Relaxed structures from a DFT study of Ga on C's site at the coherent twin boundary on (111) in C (Fd-3m)

They can include metastable forms and reference structures, such as a clean host or a free molecule. Learned potentials proposed many of the starting structures, and made any amorphous part.

A guest at one site (C431Ga, charge -1), relaxed in r2SCAN:
432
Lattice="7.5515 -4.3599 0 0 8.7197 0 0 0 37.0507" pbc="T T T"
C 3.788 -2.187 1.518
C 6.289 -2.128 1.531
Ga 0.001 0 1.509
C 2.565 -0.023 1.531
C 5.035 0 1.52
C 1.263 2.232 1.531
C 3.764 2.173 1.518
C 6.251 2.15 1.531
C 4.988 4.337 1.531
C 0.001 4.373 1.518
C 2.518 4.36 1.52
C 1.302 6.51 1.531
C 5.038 -2.909 2.035
C 3.812 -0.731 2.029
C 6.279 -0.694 2.029
C 5.013 1.424 2.029
C 2.515 1.451 2.035
C 3.74 3.629 2.029
C 1.274 3.666 2.029
C 0.001 5.817 2.035
C 2.539 5.784 2.029
C 1.45 -0.837 2.112
C 0.001 1.674 2.112
C 6.102 3.523 2.112
C 5.035 -2.907 3.581
C 1.301 -0.751 3.605
C 3.786 -0.731 3.587
C 6.292 -0.717 3.587
C 5.027 1.447 3.587
C 0.001 1.502 3.605
C 2.518 1.453 3.581
C 1.26 3.643 3.587
C 3.767 3.629 3.587
C 6.251 3.609 3.605
C 0.001 5.813 3.581
C 2.526 5.807 3.587
C 6.289 -3.631 4.094
C 2.537 -1.465 4.13
C 5.039 -1.452 4.099
C 1.264 0.729 4.094
C 3.776 0.722 4.099
C 6.29 0.729 4.099
C 0.001 2.929 4.13
C 2.514 2.908 4.099
C 5.015 2.895 4.13
C 1.262 5.089 4.099
C 3.777 5.082 4.099
C 0.001 7.261 4.094
C 6.292 -3.633 5.637
C 5.038 -1.454 5.643
C 1.26 0.727 5.637
C 3.774 0.724 5.643
C 6.293 0.729 5.643
C 2.515 2.906 5.643
C 1.26 5.089 5.643
C 3.778 5.084 5.643
C 0.001 7.265 5.637
C 2.531 -1.461 5.656
C 0.001 2.922 5.656
C 5.021 2.899 5.656
C 0.001 0 6.149
C 3.783 -2.184 6.164
C 6.294 -2.178 6.157
C 2.519 -0.002 6.157
C 5.035 0 6.155
C 1.258 2.182 6.157
C 3.77 2.176 6.164
C 6.291 2.179 6.157
C 0.001 4.367 6.164
C 2.518 4.36 6.155
C 5.033 4.358 6.157
C 1.262 6.539 6.157
C 3.78 -2.182 7.699
C 6.294 -2.18 7.695
C 0.001 0 7.691
C 2.518 0 7.695
C 5.035 0 7.695
C 1.259 2.18 7.695
C 3.772 2.177 7.699
C 6.293 2.18 7.695
C 0.001 4.364 7.699
C 2.518 4.36 7.695
C 5.035 4.36 7.695
C 1.259 6.54 7.695
C 5.036 -2.908 8.215
C 1.259 -0.727 8.21
C 3.777 -0.727 8.212
C 6.294 -0.726 8.212
C 0.001 1.453 8.21
C 2.516 1.452 8.215
C 5.034 1.453 8.212
C 1.259 3.634 8.212
C 3.776 3.632 8.212
C 6.294 3.633 8.21
C 0.001 5.815 8.215
C 2.519 5.813 8.212
C 5.036 -2.907 9.776
C 1.259 -0.727 9.775
C 3.776 -0.727 9.775
C 6.293 -0.727 9.775
C 0.001 1.453 9.775
C 2.517 1.453 9.776
C 5.035 1.453 9.775
C 1.259 3.633 9.775
C 3.776 3.633 9.775
C 6.294 3.633 9.775
C 0.001 5.814 9.776
C 2.518 5.813 9.775
C 3.776 -2.18 10.292
C 6.294 -2.18 10.292
C 0.001 0 10.291
C 2.517 0 10.292
C 5.035 0 10.292
C 1.259 2.18 10.292
C 3.776 2.18 10.292
C 6.293 2.18 10.292
C 0.001 4.36 10.292
C 2.518 4.36 10.292
C 5.035 4.359 10.292
C 1.259 6.54 10.292
C 3.776 -2.18 11.83
C 6.294 -2.18 11.83
C 0.001 0 11.829
C 2.518 0 11.83
C 5.035 0 11.83
C 1.259 2.18 11.83
C 3.776 2.18 11.83
C 6.293 2.18 11.83
C 0.001 4.36 11.83
C 2.518 4.36 11.83
C 5.035 4.359 11.83
C 1.259 6.54 11.83
C 6.294 -3.633 12.343
C 2.518 -1.453 12.343
C 5.035 -1.453 12.343
C 1.259 0.726 12.343
C 3.776 0.726 12.343
C 6.293 0.727 12.343
C 0.001 2.906 12.343
C 2.518 2.906 12.343
C 5.035 2.906 12.343
C 1.259 5.086 12.343
C 3.776 5.086 12.343
C 0.001 7.266 12.343
C 6.293 -3.633 13.882
C 2.518 -1.453 13.882
C 5.035 -1.453 13.882
C 1.259 0.726 13.882
C 3.776 0.726 13.882
C 6.293 0.727 13.882
C 0.001 2.906 13.882
C 2.518 2.906 13.882
C 5.035 2.906 13.882
C 1.259 5.086 13.882
C 3.776 5.086 13.882
C 0.001 7.266 13.882
C 5.035 -2.907 14.395
C 1.259 -0.727 14.395
C 3.776 -0.727 14.395
C 6.293 -0.727 14.395
C 0.001 1.453 14.395
C 2.518 1.453 14.395
C 5.035 1.453 14.395
C 1.259 3.633 14.395
C 3.776 3.633 14.395
C 6.293 3.633 14.395
C 0.001 5.813 14.395
C 2.518 5.813 14.395
C 5.035 -2.907 15.934
C 1.259 -0.727 15.934
C 3.776 -0.727 15.934
C 6.293 -0.727 15.934
C 0.001 1.453 15.934
C 2.518 1.453 15.934
C 5.035 1.453 15.934
C 1.259 3.633 15.934
C 3.776 3.633 15.934
C 6.293 3.633 15.934
C 0.001 5.813 15.934
C 2.518 5.813 15.934
C 3.776 -2.18 16.447
C 6.293 -2.18 16.447
C 0.001 0 16.447
C 2.518 0 16.447
C 5.035 0 16.447
C 1.259 2.18 16.447
C 3.776 2.18 16.447
C 6.293 2.18 16.447
C 0.001 4.36 16.447
C 2.518 4.36 16.447
C 5.035 4.36 16.447
C 1.259 6.54 16.447
C 3.776 -2.18 17.986
C 6.293 -2.18 17.986
C 0.001 0 17.986
C 2.518 0 17.986
C 5.035 0 17.986
C 1.259 2.18 17.986
C 3.776 2.18 17.986
C 6.293 2.18 17.986
C 0.001 4.36 17.986
C 2.518 4.36 17.986
C 5.035 4.36 17.986
C 1.259 6.54 17.986
C 6.293 -3.633 18.499
C 2.518 -1.453 18.499
C 5.035 -1.453 18.499
C 1.259 0.726 18.499
C 3.776 0.726 18.499
C 6.293 0.726 18.499
C 0.001 2.906 18.499
C 2.518 2.906 18.499
C 5.035 2.906 18.499
C 1.259 5.086 18.499
C 3.776 5.086 18.499
C 0.001 7.266 18.499
C 6.293 -3.633 20.038
C 2.518 -1.453 20.038
C 5.035 -1.453 20.038
C 1.259 0.726 20.038
C 3.776 0.726 20.038
C 6.293 0.726 20.038
C 0.001 2.906 20.038
C 2.518 2.906 20.038
C 5.035 2.906 20.038
C 1.259 5.086 20.038
C 3.776 5.086 20.038
C 0.001 7.266 20.038
C 5.035 -2.907 20.551
C 1.259 -0.727 20.551
C 3.776 -0.727 20.551
C 6.293 -0.727 20.551
C 0.001 1.453 20.551
C 2.518 1.453 20.551
C 5.035 1.453 20.551
C 1.259 3.633 20.551
C 3.776 3.633 20.551
C 6.293 3.633 20.551
C 0.001 5.813 20.551
C 2.518 5.813 20.551
C 5.035 -2.907 22.09
C 1.259 -0.727 22.09
C 3.776 -0.727 22.09
C 6.293 -0.727 22.09
C 0.001 1.453 22.09
C 2.518 1.453 22.09
C 5.035 1.453 22.09
C 1.259 3.633 22.09
C 3.776 3.633 22.09
C 6.293 3.633 22.09
C 0.001 5.813 22.09
C 2.518 5.813 22.09
C 3.776 -2.18 22.603
C 6.293 -2.18 22.603
C 0.001 0 22.603
C 2.518 0 22.603
C 5.035 0 22.603
C 1.259 2.18 22.603
C 3.776 2.18 22.603
C 6.293 2.18 22.603
C 0.001 4.36 22.603
C 2.518 4.36 22.603
C 5.035 4.36 22.603
C 1.259 6.54 22.603
C 3.776 -2.18 24.142
C 6.293 -2.18 24.142
C 0.001 0 24.142
C 2.518 0 24.142
C 5.035 0 24.142
C 1.259 2.18 24.142
C 3.776 2.18 24.142
C 6.293 2.18 24.142
C 0.001 4.36 24.142
C 2.518 4.36 24.142
C 5.035 4.36 24.142
C 1.259 6.54 24.142
C 6.293 -3.633 24.655
C 2.518 -1.453 24.655
C 5.035 -1.453 24.655
C 1.259 0.726 24.655
C 3.776 0.726 24.655
C 6.293 0.726 24.655
C 0.001 2.906 24.655
C 2.518 2.906 24.655
C 5.035 2.906 24.655
C 1.259 5.086 24.655
C 3.776 5.086 24.655
C 0.001 7.266 24.655
C 6.293 -3.633 26.192
C 2.518 -1.453 26.192
C 5.035 -1.453 26.192
C 1.259 0.726 26.192
C 3.776 0.726 26.192
C 6.293 0.726 26.192
C 0.001 2.906 26.192
C 2.518 2.906 26.192
C 5.035 2.906 26.192
C 1.259 5.086 26.192
C 3.776 5.086 26.192
C 0.001 7.266 26.192
C 5.035 -2.907 26.709
C 1.259 -0.727 26.709
C 3.776 -0.727 26.709
C 6.293 -0.727 26.709
C 0.001 1.453 26.709
C 2.518 1.453 26.709
C 5.035 1.453 26.709
C 1.259 3.633 26.709
C 3.776 3.633 26.709
C 6.294 3.633 26.709
C 0.001 5.813 26.709
C 2.518 5.813 26.709
C 5.035 -2.907 28.273
C 1.259 -0.727 28.272
C 3.776 -0.727 28.272
C 6.293 -0.727 28.272
C 0.001 1.453 28.272
C 2.518 1.453 28.273
C 5.035 1.453 28.272
C 1.259 3.633 28.272
C 3.776 3.633 28.272
C 6.294 3.633 28.272
C 0.001 5.813 28.273
C 2.517 5.813 28.272
C 6.293 -3.633 28.789
C 2.517 -1.453 28.788
C 5.035 -1.453 28.789
C 1.259 0.726 28.789
C 3.777 0.727 28.789
C 6.293 0.726 28.789
C 0.001 2.906 28.788
C 2.518 2.907 28.789
C 5.035 2.907 28.788
C 1.259 5.086 28.789
C 3.776 5.086 28.789
C 0.001 7.266 28.789
C 6.293 -3.633 30.328
C 2.517 -1.453 30.325
C 5.034 -1.453 30.327
C 1.259 0.727 30.328
C 3.777 0.727 30.327
C 6.293 0.726 30.327
C 0.001 2.906 30.325
C 2.518 2.907 30.327
C 5.035 2.907 30.325
C 1.259 5.086 30.327
C 3.776 5.087 30.327
C 0.001 7.266 30.328
C 3.774 -2.179 30.839
C 6.293 -2.179 30.84
C 0.001 0 30.841
C 2.519 0 30.84
C 5.035 0 30.841
C 1.26 2.18 30.84
C 3.778 2.181 30.839
C 6.293 2.179 30.84
C 0.001 4.357 30.839
C 2.518 4.36 30.841
C 5.034 4.36 30.84
C 1.259 6.539 30.84
C 3.773 -2.178 32.377
C 6.292 -2.179 32.378
C 0.001 0 32.381
C 2.52 0.001 32.378
C 5.035 0 32.382
C 1.261 2.181 32.378
C 3.779 2.181 32.377
C 6.293 2.178 32.378
C 0.001 4.356 32.377
C 2.518 4.36 32.382
C 5.033 4.361 32.378
C 1.259 6.537 32.378
C 5.028 -2.903 32.886
C 1.262 -0.728 32.891
C 3.776 -0.726 32.895
C 6.293 -0.727 32.895
C 0.001 1.456 32.891
C 2.525 1.457 32.886
C 5.035 1.453 32.895
C 1.26 3.633 32.895
C 3.776 3.634 32.895
C 6.291 3.632 32.891
C 0.001 5.805 32.886
C 2.517 5.813 32.895
C 5.025 -2.901 34.42
C 1.264 -0.73 34.428
C 3.777 -0.726 34.439
C 6.293 -0.727 34.439
C 0.001 1.459 34.428
C 2.527 1.459 34.42
C 5.035 1.452 34.439
C 1.26 3.633 34.439
C 3.776 3.634 34.439
C 6.288 3.63 34.428
C 0.001 5.802 34.42
C 2.517 5.812 34.439
C 6.27 -3.62 34.921
C 1.282 0.74 34.921
C 0.001 7.239 34.921
C 2.52 -1.455 34.953
C 5.033 -1.453 34.951
C 3.778 0.727 34.951
C 6.293 0.725 34.951
C 0.001 2.909 34.953
C 2.519 2.907 34.951
C 5.033 2.905 34.953
C 1.259 5.085 34.951
C 3.775 5.087 34.951
C 6.286 -3.629 36.445
C 1.267 0.731 36.445
C 0.001 7.257 36.445
C 2.522 -1.456 36.501
C 5.038 -1.454 36.5
C 3.774 0.724 36.5
C 6.292 0.729 36.5
C 0.001 2.911 36.501
C 2.515 2.906 36.5
C 5.031 2.904 36.501
C 1.26 5.089 36.5
C 3.778 5.084 36.5
C 0.001 0 36.776
C 3.782 -2.184 37.018
C 6.297 -2.176 37.014
C 2.52 -0.006 37.014
C 5.035 0 37.016
C 1.255 2.184 37.014
C 3.77 2.176 37.018
C 6.287 2.181 37.014
C 0.001 4.367 37.018
C 2.518 4.36 37.016
C 5.033 4.354 37.014
C 1.265 6.541 37.014

A guest at one site (C431Ga, charge -1), relaxed in r2SCAN:
432
Lattice="7.5515 -4.3599 0 0 8.7197 0 0 0 37.0507" pbc="T T T"
C 3.77 -2.176 1.518
C 6.287 -2.181 1.522
C 2.519 0.006 1.522
C 5.035 0 1.52
C 1.265 2.179 1.522
C 3.782 2.183 1.518
C 6.297 2.175 1.522
C 0 4.353 1.518
C 2.518 4.36 1.52
C 5.033 4.366 1.522
C 1.255 6.535 1.522
C 0 0 1.759
C 5.031 -2.904 2.035
C 3.774 -0.724 2.035
C 6.292 -0.729 2.035
C 2.521 1.456 2.035
C 5.038 1.454 2.035
C 1.26 3.63 2.035
C 3.778 3.636 2.035
C 0 5.809 2.035
C 2.515 5.814 2.035
C 1.267 -0.731 2.09
C 0 1.462 2.09
C 6.285 3.629 2.09
C 5.033 -2.905 3.583
C 1.282 -0.74 3.614
C 3.778 -0.727 3.584
C 6.293 -0.725 3.584
C 0 1.48 3.614
C 2.52 1.455 3.583
C 5.033 1.452 3.584
C 1.259 3.635 3.584
C 3.775 3.632 3.584
C 6.27 3.62 3.614
C 0 5.811 3.583
C 2.519 5.812 3.584
C 6.288 -3.63 4.108
C 2.527 -1.459 4.116
C 5.035 -1.452 4.097
C 1.264 0.73 4.108
C 3.777 0.726 4.097
C 6.292 0.727 4.097
C 0 2.918 4.116
C 2.517 2.907 4.097
C 5.025 2.901 4.116
C 1.26 5.087 4.097
C 3.776 5.086 4.097
C 0 7.261 4.108
C 6.291 -3.632 5.644
C 2.525 -1.457 5.649
C 5.035 -1.453 5.641
C 1.262 0.728 5.644
C 3.776 0.726 5.64
C 6.293 0.727 5.64
C 0 2.915 5.649
C 2.517 2.907 5.641
C 5.028 2.902 5.649
C 1.259 5.087 5.641
C 3.776 5.086 5.641
C 0 7.263 5.644
C 3.779 -2.182 6.159
C 6.293 -2.178 6.157
C 0 0 6.154
C 2.52 -0.001 6.157
C 5.035 0 6.154
C 1.259 2.182 6.157
C 3.773 2.178 6.159
C 6.292 2.179 6.157
C 0 4.363 6.159
C 2.518 4.36 6.154
C 5.033 4.359 6.157
C 1.261 6.538 6.157
C 3.778 -2.181 7.696
C 6.293 -2.179 7.695
C 0 0 7.693
C 2.518 0 7.695
C 5.035 0 7.693
C 1.259 2.181 7.695
C 3.774 2.179 7.696
C 6.293 2.179 7.695
C 0 4.362 7.696
C 2.518 4.36 7.693
C 5.034 4.36 7.695
C 1.26 6.539 7.695
C 5.035 -2.907 8.212
C 1.259 -0.727 8.21
C 3.777 -0.727 8.211
C 6.293 -0.726 8.211
C 0 1.454 8.21
C 2.517 1.453 8.212
C 5.034 1.453 8.211
C 1.259 3.634 8.211
C 3.775 3.633 8.211
C 6.293 3.633 8.21
C 0 5.814 8.212
C 2.518 5.813 8.211
C 5.035 -2.907 9.775
C 1.259 -0.727 9.774
C 3.776 -0.727 9.774
C 6.293 -0.726 9.774
C 0 1.453 9.774
C 2.517 1.453 9.775
C 5.035 1.453 9.774
C 1.259 3.634 9.774
C 3.776 3.633 9.774
C 6.293 3.633 9.774
C 0 5.814 9.775
C 2.518 5.813 9.774
C 3.776 -2.18 10.291
C 6.293 -2.18 10.291
C 0 0 10.291
C 2.518 0 10.291
C 5.035 0 10.291
C 1.259 2.18 10.291
C 3.776 2.18 10.291
C 6.293 2.18 10.291
C 0 4.36 10.291
C 2.518 4.36 10.291
C 5.035 4.36 10.291
C 1.259 6.54 10.291
C 3.776 -2.18 11.829
C 6.293 -2.18 11.829
C 0 0 11.828
C 2.518 0 11.829
C 5.035 0 11.829
C 1.259 2.18 11.829
C 3.776 2.18 11.829
C 6.293 2.18 11.829
C 0 4.36 11.829
C 2.518 4.36 11.829
C 5.035 4.36 11.829
C 1.259 6.54 11.829
C 6.293 -3.633 12.342
C 2.518 -1.453 12.342
C 5.035 -1.453 12.342
C 1.259 0.727 12.342
C 3.776 0.727 12.342
C 6.293 0.727 12.342
C 0 2.907 12.342
C 2.518 2.907 12.342
C 5.035 2.907 12.342
C 1.259 5.087 12.342
C 3.776 5.086 12.342
C 0 7.266 12.342
C 6.293 -3.633 13.881
C 2.518 -1.453 13.881
C 5.035 -1.453 13.881
C 1.259 0.727 13.881
C 3.776 0.727 13.881
C 6.293 0.727 13.881
C 0 2.907 13.881
C 2.518 2.907 13.881
C 5.035 2.907 13.881
C 1.259 5.087 13.881
C 3.776 5.086 13.881
C 0 7.266 13.881
C 5.035 -2.907 14.394
C 1.259 -0.727 14.394
C 3.776 -0.727 14.394
C 6.293 -0.727 14.394
C 0 1.453 14.394
C 2.518 1.453 14.394
C 5.035 1.453 14.394
C 1.259 3.633 14.394
C 3.776 3.633 14.394
C 6.293 3.633 14.394
C 0 5.813 14.394
C 2.518 5.813 14.394
C 5.035 -2.907 15.933
C 1.259 -0.727 15.933
C 3.776 -0.727 15.933
C 6.293 -0.727 15.933
C 0 1.453 15.933
C 2.518 1.453 15.933
C 5.035 1.453 15.933
C 1.259 3.633 15.933
C 3.776 3.633 15.933
C 6.293 3.633 15.933
C 0 5.813 15.933
C 2.518 5.813 15.933
C 3.776 -2.18 16.446
C 6.293 -2.18 16.446
C 0 0 16.446
C 2.518 0 16.446
C 5.035 0 16.446
C 1.259 2.18 16.446
C 3.776 2.18 16.446
C 6.293 2.18 16.446
C 0 4.36 16.446
C 2.518 4.36 16.446
C 5.035 4.36 16.446
C 1.259 6.54 16.446
C 3.776 -2.18 17.985
C 6.293 -2.18 17.985
C 0 0 17.985
C 2.518 0 17.985
C 5.035 0 17.985
C 1.259 2.18 17.985
C 3.776 2.18 17.985
C 6.293 2.18 17.985
C 0 4.36 17.985
C 2.518 4.36 17.985
C 5.035 4.36 17.985
C 1.259 6.54 17.985
C 6.293 -3.633 18.498
C 2.518 -1.453 18.498
C 5.035 -1.453 18.498
C 1.259 0.727 18.498
C 3.776 0.727 18.498
C 6.293 0.727 18.498
C 0 2.907 18.498
C 2.518 2.907 18.498
C 5.035 2.907 18.498
C 1.259 5.087 18.498
C 3.776 5.087 18.498
C 0 7.266 18.498
C 6.293 -3.633 20.037
C 2.518 -1.453 20.037
C 5.035 -1.453 20.037
C 1.259 0.727 20.037
C 3.776 0.727 20.037
C 6.293 0.727 20.037
C 0 2.907 20.037
C 2.518 2.907 20.037
C 5.035 2.907 20.037
C 1.259 5.087 20.037
C 3.776 5.086 20.037
C 0 7.266 20.037
C 5.035 -2.907 20.55
C 1.259 -0.727 20.55
C 3.776 -0.727 20.55
C 6.293 -0.727 20.55
C 0 1.453 20.55
C 2.518 1.453 20.55
C 5.035 1.453 20.55
C 1.259 3.633 20.55
C 3.776 3.633 20.55
C 6.293 3.633 20.55
C 0 5.813 20.55
C 2.518 5.813 20.55
C 5.035 -2.907 22.089
C 1.259 -0.727 22.089
C 3.776 -0.727 22.089
C 6.293 -0.727 22.089
C 0 1.453 22.089
C 2.518 1.453 22.089
C 5.035 1.453 22.089
C 1.259 3.633 22.089
C 3.776 3.633 22.089
C 6.293 3.633 22.089
C 0 5.813 22.089
C 2.518 5.813 22.089
C 3.776 -2.18 22.602
C 6.293 -2.18 22.602
C 0 0 22.602
C 2.518 0 22.602
C 5.035 0 22.602
C 1.259 2.18 22.602
C 3.776 2.18 22.602
C 6.293 2.18 22.602
C 0 4.36 22.602
C 2.518 4.36 22.602
C 5.035 4.36 22.602
C 1.259 6.54 22.602
C 3.776 -2.18 24.141
C 6.293 -2.18 24.141
C 0 0 24.141
C 2.518 0 24.141
C 5.035 0 24.141
C 1.259 2.18 24.141
C 3.776 2.18 24.141
C 6.293 2.18 24.141
C 0 4.36 24.141
C 2.518 4.36 24.141
C 5.035 4.36 24.141
C 1.259 6.54 24.141
C 6.293 -3.633 24.654
C 2.518 -1.453 24.654
C 5.035 -1.453 24.654
C 1.259 0.727 24.654
C 3.776 0.727 24.654
C 6.293 0.727 24.654
C 0 2.907 24.654
C 2.518 2.907 24.654
C 5.035 2.907 24.654
C 1.259 5.087 24.654
C 3.776 5.087 24.654
C 0 7.266 24.654
C 6.293 -3.633 26.192
C 2.518 -1.453 26.192
C 5.035 -1.453 26.192
C 1.259 0.727 26.192
C 3.776 0.727 26.192
C 6.293 0.727 26.192
C 0 2.906 26.192
C 2.518 2.907 26.192
C 5.035 2.907 26.192
C 1.259 5.087 26.192
C 3.776 5.087 26.192
C 0 7.266 26.192
C 5.035 -2.907 26.709
C 1.259 -0.727 26.708
C 3.776 -0.727 26.708
C 6.293 -0.727 26.708
C 0 1.453 26.708
C 2.518 1.453 26.709
C 5.035 1.453 26.708
C 1.259 3.633 26.708
C 3.776 3.633 26.708
C 6.294 3.633 26.708
C 0 5.813 26.709
C 2.518 5.813 26.708
C 5.035 -2.907 28.272
C 1.259 -0.726 28.271
C 3.776 -0.726 28.271
C 6.293 -0.727 28.271
C 0 1.453 28.271
C 2.518 1.453 28.272
C 5.035 1.453 28.271
C 1.259 3.633 28.271
C 3.776 3.633 28.271
C 6.294 3.633 28.271
C 0 5.813 28.272
C 2.517 5.813 28.271
C 6.294 -3.633 28.789
C 2.517 -1.453 28.787
C 5.035 -1.453 28.788
C 1.259 0.726 28.789
C 3.776 0.727 28.788
C 6.293 0.726 28.788
C 0 2.905 28.787
C 2.518 2.907 28.788
C 5.036 2.907 28.787
C 1.259 5.086 28.788
C 3.776 5.087 28.788
C 0 7.267 28.789
C 6.293 -3.633 30.328
C 2.516 -1.452 30.324
C 5.034 -1.453 30.326
C 1.259 0.727 30.328
C 3.777 0.727 30.326
C 6.293 0.726 30.326
C 0 2.905 30.324
C 2.518 2.907 30.326
C 5.036 2.907 30.324
C 1.259 5.086 30.326
C 3.775 5.087 30.326
C 0 7.267 30.328
C 3.772 -2.178 30.836
C 6.293 -2.18 30.84
C 0 0 30.844
C 2.518 0 30.84
C 5.035 0 30.84
C 1.259 2.18 30.84
C 3.78 2.182 30.836
C 6.293 2.18 30.84
C 0 4.355 30.836
C 2.518 4.36 30.84
C 5.035 4.36 30.84
C 1.259 6.54 30.84
C 3.77 -2.176 32.372
C 6.291 -2.179 32.379
C 0 0 32.387
C 2.519 0.002 32.379
C 5.035 0 32.381
C 1.262 2.18 32.379
C 3.783 2.184 32.372
C 6.294 2.177 32.379
C 0 4.353 32.372
C 2.518 4.36 32.381
C 5.033 4.362 32.379
C 1.258 6.537 32.379
C 5.021 -2.899 32.88
C 1.26 -0.727 32.899
C 3.774 -0.725 32.893
C 6.292 -0.729 32.893
C 0 1.455 32.899
C 2.531 1.461 32.88
C 5.037 1.454 32.893
C 1.26 3.631 32.893
C 3.778 3.635 32.893
C 6.292 3.633 32.899
C 0 5.797 32.88
C 2.515 5.814 32.893
C 5.015 -2.895 34.406
C 1.264 -0.729 34.442
C 3.775 -0.723 34.437
C 6.29 -0.729 34.437
C 0 1.459 34.442
C 2.537 1.465 34.406
C 5.039 1.452 34.437
C 1.262 3.631 34.437
C 3.777 3.637 34.437
C 6.289 3.631 34.442
C 0 5.791 34.406
C 2.514 5.812 34.437
C 6.251 -3.609 34.931
C 5.027 -1.447 34.949
C 3.786 0.731 34.949
C 6.292 0.717 34.949
C 1.301 0.751 34.931
C 2.526 2.913 34.949
C 1.26 5.076 34.949
C 3.767 5.091 34.949
C 0 7.218 34.931
C 2.518 -1.453 34.955
C 0 2.907 34.955
C 5.035 2.907 34.955
C 6.102 -3.523 36.424
C 1.45 0.837 36.424
C 0 7.045 36.424
C 2.514 -1.452 36.5
C 5.013 -1.424 36.507
C 3.812 0.731 36.507
C 6.279 0.693 36.507
C 0 2.903 36.5
C 2.539 2.936 36.507
C 5.038 2.908 36.5
C 1.273 5.053 36.507
C 3.74 5.091 36.507
C 3.764 -2.173 37.018
C 6.25 -2.151 37.005
Ga 0 0 37.026
C 2.564 0.022 37.005
C 5.035 0 37.016
C 6.289 2.128 37.005
C 1.302 2.209 37.005
C 3.788 2.187 37.018
C 0 4.346 37.018
C 2.518 4.36 37.016
C 4.988 4.382 37.005
C 1.263 6.488 37.005
